Relaxed structures: GeIBr2

In GeIBr2, every Ge atom was replaced by Si, Sn or Pb. Each began in the structure of GeIBr2, and the atoms and the lattice relaxed within its symmetry.

SiIBr2 (C2/m), relaxed in rev-vdW-DF2 (VASP):
{"group": "C2/m", "cell": {"a": 6.94, "b": 11.542, "c": 7.734, "beta": 109.78}, "sites": [["Br", "8j", 0.2396, 0.1588, 0.2628], ["I", "4i", 0.2458, 0.5, 0.2502], ["Si", "4i", 0.0517, 0, 0.1608]]}

SiIBr2 (C2/m), relaxed in r2SCAN+D3(BJ) (VASP):
{"group": "C2/m", "cell": {"a": 6.976, "b": 11.604, "c": 7.774, "beta": 109.6}, "sites": [["Br", "8j", 0.236, 0.1562, 0.2602], ["I", "4i", 0.2495, 0.5, 0.2482], ["Si", "4i", 0.0512, 0, 0.1591]]}

SnIBr2 (C2/m), relaxed in rev-vdW-DF2 (VASP):
{"group": "C2/m", "cell": {"a": 7.155, "b": 12.0, "c": 8.424, "beta": 110.18}, "sites": [["Br", "8j", 0.2423, 0.3304, 0.7095], ["I", "4i", 0.2233, 0.5, 0.2694], ["Sn", "4i", 0.0496, 0, 0.1787]]}

SnIBr2 (C2/m), relaxed in r2SCAN+D3(BJ) (VASP):
{"group": "C2/m", "cell": {"a": 7.186, "b": 12.063, "c": 8.437, "beta": 110.12}, "sites": [["Br", "8j", 0.2451, 0.3334, 0.7106], ["I", "4i", 0.2287, 0.5, 0.2674], ["Sn", "4i", 0.0502, 0, 0.177]]}

PbIBr2 (C2/m), unstable to distortion according to a learned potential, relaxed in rev-vdW-DF2 (VASP):
{"group": "C2/m", "cell": {"a": 7.194, "b": 12.0, "c": 8.624, "beta": 110.66}, "sites": [["Br", "8j", 0.2301, 0.3232, 0.7046], ["I", "4i", 0.212, 0.5, 0.281], ["Pb", "4i", 0.048, 0, 0.1872]]}

PbIBr2 (C2/m), unstable to distortion according to a learned potential, relaxed in r2SCAN+D3(BJ) (VASP):
{"group": "C2/m", "cell": {"a": 7.213, "b": 12.095, "c": 8.638, "beta": 110.44}, "sites": [["Br", "8j", 0.2359, 0.3274, 0.7047], ["I", "4i", 0.2171, 0.5, 0.278], ["Pb", "4i", 0.0468, 0, 0.1836]]}

SiIBr2 (C2/m), held on the lattice of GeIBr2, relaxed in HSE06+D3 (VASP):
{"group": "C2/m", "cell": {"a": 7.238, "b": 12.031, "c": 8.204, "beta": 109.55}, "sites": [["Br", "8j", 0.2264, 0.1498, 0.2501], ["I", "4i", 0.2404, 0, 0.7617], ["Si", "4i", 0.0484, 0, 0.1516]]}

SiIBr2 (C2/m), held on the lattice of GeIBr2, relaxed in rev-vdW-DF2 (VASP):
{"group": "C2/m", "cell": {"a": 6.984, "b": 11.649, "c": 7.896, "beta": 109.76}, "sites": [["Br", "8j", 0.2384, 0.1571, 0.259], ["I", "4i", 0.2485, 0.5, 0.2479], ["Si", "4i", 0.0513, 0, 0.158]]}

SiIBr2 (C2/m), held on the lattice of GeIBr2, relaxed in r2SCAN+D3(BJ) (VASP):
{"group": "C2/m", "cell": {"a": 7.012, "b": 11.704, "c": 7.901, "beta": 109.71}, "sites": [["Br", "8j", 0.2354, 0.1548, 0.2573], ["I", "4i", 0.2481, 0, 0.7538], ["Si", "4i", 0.0512, 0, 0.157]]}
